Relaxed structures: I4/mmm TiAl3(001) on P4/nmm TmOI(001)

5 cells of TiAl3(001) on 5 of TmOI(001), with [1-20] along [120]; the film is strained by +1.0% and +1.0% in the plane and −0.4% along its normal. The learned potential PET-MAD placed the film on the substrate, for up to three pairs of terminations. DFT then relaxed up to 6 Å on each side of the interface, with the rest of the substrate held and the rest of the film rigid, and the same atoms of each slab alone.

The interface (45 Al, 20 I, 20 O, 15 Ti and 20 Tm atoms), relaxed in r2SCAN+rVV10:
120
Lattice="3.8527 7.7054 0 -7.7054 3.8527 0 0 0 43.2" pbc="T T F"
I -5.78 3.851 7.164
I -1.927 3.851 7.164
I 1.925 3.851 7.164
I -1.927 7.704 7.164
I 1.925 7.704 7.164
Tm 0.001 1.924 9.084
Tm -3.852 5.777 9.084
Tm 0.001 5.777 9.084
Tm -3.852 9.63 9.084
Tm 0.001 9.63 9.084
O -1.926 1.925 10.2
O -7.704 3.851 10.2
O -3.851 3.851 10.2
O 0.001 3.851 10.2
O -5.778 5.777 10.2
O -1.926 5.777 10.2
O 1.927 5.778 10.2
O -3.851 7.704 10.2
O 0.001 7.704 10.2
O -1.926 9.63 10.2
Tm -5.779 3.853 11.312
Tm -1.926 3.853 11.312
Tm 1.926 3.853 11.312
Tm -1.926 7.705 11.312
Tm 1.926 7.705 11.312
I -3.853 1.926 13.204
I 0 1.926 13.204
I -3.853 5.779 13.204
I 0 5.779 13.204
I -3.853 9.632 13.204
I -5.779 3.853 16.441
I -1.926 3.853 16.441
I 1.926 3.853 16.441
I -1.926 7.705 16.441
I 1.926 7.705 16.441
Tm -3.85 1.924 18.303
Tm 0.013 1.928 18.334
Tm -3.853 5.787 18.332
Tm 0.006 5.766 18.334
Tm -3.861 9.627 18.332
O -1.916 1.93 19.348
O -3.856 3.858 19.347
O 0.009 7.696 19.347
O -1.931 9.624 19.346
O 0.01 3.852 19.422
O -5.779 5.784 19.419
O -1.923 5.776 19.387
O 1.931 5.769 19.42
O -3.858 7.701 19.416
O -3.851 11.556 19.387
Tm -5.768 3.829 20.431
Tm -1.946 3.842 20.432
Tm -1.903 7.712 20.431
Tm 1.92 7.725 20.432
Tm -5.774 7.703 20.468
I -3.847 1.927 22.156
I -0.101 1.914 22.377
I -3.852 5.671 22.37
I 0.01 5.885 22.378
I -3.737 9.611 22.371
Ti -1.08 1.505 25.538
Ti -3.437 4.566 25.545
Ti -0.291 6.845 25.533
Al 0.061 9.557 25.533
Ti -2.654 9.917 25.539
Al -0.739 4.171 25.599
Al -6.107 4.906 25.602
Al 2.373 6.512 25.602
Al -2.985 7.249 25.604
Ti -5.716 7.636 25.673
Al 0.442 2.628 27.691
Al -2.254 3.013 27.673
Al -4.949 3.392 27.672
Al 0.834 5.328 27.692
Al -1.864 5.706 27.672
Al -4.563 6.089 27.692
Al 1.219 8.025 27.671
Al -1.474 8.402 27.671
Al -4.172 8.79 27.693
Al -3.791 11.488 27.672
Al -1.094 1.475 29.789
Ti -0.713 4.17 29.828
Al -3.41 4.552 29.789
Ti -6.106 4.933 29.828
Ti 2.377 6.484 29.827
Al -0.319 6.863 29.789
Ti -3.015 7.245 29.828
Al -5.717 7.634 29.792
Ti 0.061 9.56 29.807
Al -2.635 9.942 29.789
Al 0.445 2.628 31.922
Al -2.248 3.011 31.921
Al -4.949 3.399 31.922
Al 0.834 5.323 31.921
Al -1.867 5.71 31.922
Al -4.56 6.093 31.921
Al 1.216 8.022 31.922
Al -1.478 8.405 31.921
Al -4.178 8.792 31.922
Al -3.79 11.487 31.921
Al -0.71 4.167 33.997
Al -6.104 4.937 33.997
Al 2.373 6.478 33.997
Al -3.021 7.249 33.997
Al 0.061 9.561 33.997
Ti -1.094 1.468 34.062
Ti -3.406 4.55 34.062
Ti -0.324 6.862 34.062
Ti -5.718 7.632 34.062
Ti -2.635 9.944 34.062
Al 0.446 2.627 36.081
Al -2.251 3.014 36.083
Al -4.948 3.397 36.081
Al 0.831 5.326 36.083
Al -1.866 5.709 36.081
Al -4.563 6.096 36.083
Al 1.216 8.02 36.081
Al -1.48 8.408 36.083
Al -4.178 8.791 36.081
Al -3.792 11.49 36.083

The strained slab of I4/mmm TiAl3(001) alone (45 Al and 15 Ti atoms), relaxed in r2SCAN+rVV10:
60
Lattice="3.8527 7.7054 0 -7.7054 3.8527 0 0 0 24" pbc="T T F"
Al -0.707 4.164 6.707
Al -6.101 4.934 6.706
Al 2.375 6.476 6.707
Al -3.019 7.246 6.706
Al 0.064 9.558 6.706
Ti -1.092 1.467 6.796
Ti -3.404 4.549 6.796
Ti -0.322 6.861 6.796
Ti -5.716 7.631 6.796
Ti -2.633 9.943 6.796
Al 0.449 2.623 8.877
Al -2.248 3.008 8.877
Al -4.945 3.393 8.877
Al 0.834 5.32 8.877
Al -1.863 5.705 8.877
Al -4.559 6.09 8.877
Al 1.22 8.017 8.877
Al -1.477 8.402 8.877
Al -4.174 8.787 8.877
Al -3.789 11.484 8.877
Al -1.092 1.467 10.983
Ti -0.706 4.164 11.035
Al -3.403 4.549 10.983
Ti -6.1 4.935 11.035
Ti 2.376 6.476 11.035
Al -0.321 6.861 10.983
Ti -3.018 7.246 11.035
Al -5.715 7.631 10.983
Ti 0.064 9.558 11.035
Al -2.633 9.943 10.983
Al 0.448 2.625 13.13
Al -2.246 3.008 13.129
Al -4.946 3.395 13.13
Al 0.837 5.319 13.129
Al -1.864 5.707 13.13
Al -4.557 6.09 13.129
Al 1.218 8.019 13.13
Al -1.475 8.402 13.129
Al -4.175 8.789 13.13
Al -3.787 11.484 13.129
Al -0.707 4.164 15.205
Al -6.101 4.934 15.205
Al 2.375 6.475 15.205
Al -3.018 7.246 15.205
Al 0.064 9.557 15.205
Ti -1.091 1.465 15.27
Ti -3.403 4.547 15.27
Ti -0.321 6.859 15.27
Ti -5.715 7.629 15.27
Ti -2.632 9.941 15.27
Al 0.449 2.623 17.289
Al -2.248 3.011 17.291
Al -4.945 3.394 17.289
Al 0.834 5.323 17.291
Al -1.863 5.706 17.289
Al -4.56 6.093 17.291
Al 1.219 8.017 17.289
Al -1.477 8.405 17.291
Al -4.175 8.788 17.289
Al -3.789 11.487 17.291

The interface (45 Al, 20 I, 20 O, 15 Ti and 20 Tm atoms), relaxed in r2SCAN+rVV10:
120
Lattice="3.8527 7.7054 0 -7.7054 3.8527 0 0 0 43.2" pbc="T T F"
I -5.78 3.851 6.769
I -1.927 3.851 6.769
I 1.925 3.851 6.769
I -1.927 7.704 6.769
I 1.925 7.704 6.769
Tm 0.001 1.924 8.689
Tm -3.852 5.777 8.689
Tm 0.001 5.777 8.689
Tm -3.852 9.63 8.689
Tm 0.001 9.63 8.689
O -1.926 1.925 9.804
O -7.704 3.851 9.804
O -3.851 3.851 9.804
O 0.001 3.851 9.804
O -5.778 5.777 9.804
O -1.926 5.777 9.804
O 1.927 5.778 9.804
O -3.851 7.704 9.804
O 0.001 7.704 9.804
O -1.926 9.63 9.804
Tm -5.779 3.853 10.916
Tm -1.926 3.853 10.916
Tm 1.926 3.853 10.916
Tm -1.926 7.705 10.916
Tm 1.926 7.705 10.916
I -3.853 1.926 12.809
I 0 1.926 12.809
I -3.853 5.779 12.809
I 0 5.779 12.809
I -3.853 9.632 12.809
I -5.779 3.853 16.046
I -1.926 3.853 16.046
I 1.926 3.853 16.046
I -1.926 7.705 16.046
I 1.926 7.705 16.046
Tm -3.853 1.927 17.941
Tm 0 1.925 17.936
Tm -3.851 5.779 17.937
Tm 0.001 5.781 17.937
Tm -3.851 9.632 17.938
O -1.926 1.925 18.997
O -7.704 3.852 18.996
O -3.851 3.853 19
O 0 3.853 18.988
O -5.777 5.778 18.99
O -1.926 5.78 18.996
O 1.927 5.78 18.995
O -3.851 7.706 18.995
O 0 7.706 19
O -1.925 9.632 19.002
Tm 1.925 3.852 20.049
Tm -5.779 3.856 20.053
Tm -1.922 3.853 20.051
Tm -1.927 7.705 20.054
Tm 1.928 7.705 20.053
I 0.017 1.929 21.93
I -3.854 5.788 21.944
I -0.006 5.762 21.939
I -3.844 1.921 21.962
I -3.86 9.638 21.95
Al 0.872 2.7 25.873
Al -1.836 3.08 25.861
Al -4.529 3.452 25.868
Al -7.219 3.849 25.868
Al 1.263 5.389 25.873
Al -1.442 5.768 25.872
Al -4.142 6.159 25.877
Al 1.647 8.089 25.856
Al -1.046 8.461 25.866
Al -3.747 8.856 25.877
Ti -0.285 4.233 27.849
Ti -5.68 5.004 27.849
Ti -2.596 7.311 27.849
Ti -3.367 1.918 27.851
Ti 2.802 6.544 27.85
Al -0.672 1.536 27.955
Al -2.982 4.613 27.962
Al 0.104 6.93 27.959
Al -5.293 7.701 27.969
Al -2.208 10.011 27.962
Al 0.871 2.691 30.001
Al -1.826 3.075 30.001
Al -4.523 3.46 30.002
Al -7.219 3.847 30
Al 1.257 5.388 30.002
Al -1.44 5.772 30
Al -4.138 6.157 30.002
Al 1.642 8.085 30
Al -1.053 8.469 30.001
Al -3.751 8.856 30.002
Ti -0.669 1.535 32.092
Ti -2.981 4.617 32.092
Ti 0.102 6.928 32.092
Ti -5.292 7.699 32.092
Ti -2.21 10.011 32.092
Al -3.368 1.92 32.155
Al -0.286 4.232 32.155
Al -5.68 5.003 32.155
Al 2.796 6.544 32.155
Al -2.598 7.314 32.155
Al 0.87 2.692 34.288
Al -1.828 3.076 34.288
Al -4.524 3.463 34.288
Al -7.221 3.846 34.288
Al 1.255 5.388 34.288
Al -1.442 5.775 34.288
Al -4.139 6.158 34.288
Al 1.64 8.086 34.288
Al -1.057 8.47 34.288
Al -3.754 8.857 34.288
Ti -3.37 1.918 36.324
Ti -0.288 4.23 36.324
Ti -5.682 5 36.324
Ti 2.794 6.541 36.324
Ti -2.6 7.312 36.324
Al -0.674 1.534 36.433
Al -2.985 4.616 36.433
Al 0.097 6.928 36.433
Al -5.297 7.698 36.433
Al -2.215 10.01 36.433

The strained slab of I4/mmm TiAl3(001) alone (45 Al and 15 Ti atoms), relaxed in r2SCAN+rVV10:
60
Lattice="3.8527 7.7054 0 -7.7054 3.8527 0 0 0 24" pbc="T T F"
Al 0.877 2.685 6.726
Al -1.821 3.07 6.726
Al -4.517 3.456 6.726
Al -7.215 3.84 6.726
Al 1.261 5.382 6.726
Al -1.435 5.767 6.726
Al -4.132 6.152 6.726
Al 1.647 8.079 6.726
Al -1.05 8.464 6.726
Al -3.747 8.849 6.726
Ti -3.362 1.914 8.705
Ti -0.28 4.226 8.705
Ti -5.674 4.996 8.705
Ti 2.802 6.538 8.705
Ti -2.591 7.308 8.705
Al -0.665 1.529 8.817
Al -2.977 4.611 8.817
Al 0.105 6.923 8.817
Al -5.288 7.693 8.817
Al -2.206 10.005 8.817
Al 0.875 2.684 10.862
Al -1.822 3.07 10.862
Al -4.519 3.455 10.862
Al -7.216 3.84 10.862
Al 1.26 5.381 10.862
Al -1.437 5.766 10.862
Al -4.133 6.152 10.862
Al 1.645 8.078 10.862
Al -1.051 8.464 10.862
Al -3.748 8.849 10.862
Ti -0.666 1.528 12.952
Al -3.365 1.914 13.015
Al -0.283 4.225 13.015
Ti -2.978 4.61 12.952
Al -5.677 4.996 13.015
Al 2.799 6.537 13.015
Ti 0.104 6.922 12.952
Al -2.595 7.308 13.015
Ti -5.289 7.692 12.952
Ti -2.207 10.004 12.952
Al 0.872 2.686 15.149
Al -1.825 3.069 15.148
Al -4.521 3.456 15.149
Al -7.219 3.84 15.148
Al 1.257 5.381 15.148
Al -1.439 5.768 15.149
Al -4.136 6.151 15.148
Al 1.643 8.079 15.149
Al -1.054 8.463 15.148
Al -3.751 8.85 15.149
Ti -3.368 1.911 17.183
Ti -0.285 4.223 17.183
Ti -5.679 4.994 17.183
Ti 2.797 6.535 17.183
Ti -2.597 7.305 17.183
Al -0.671 1.527 17.293
Al -2.983 4.609 17.293
Al 0.1 6.921 17.293
Al -5.294 7.692 17.293
Al -2.212 10.003 17.293
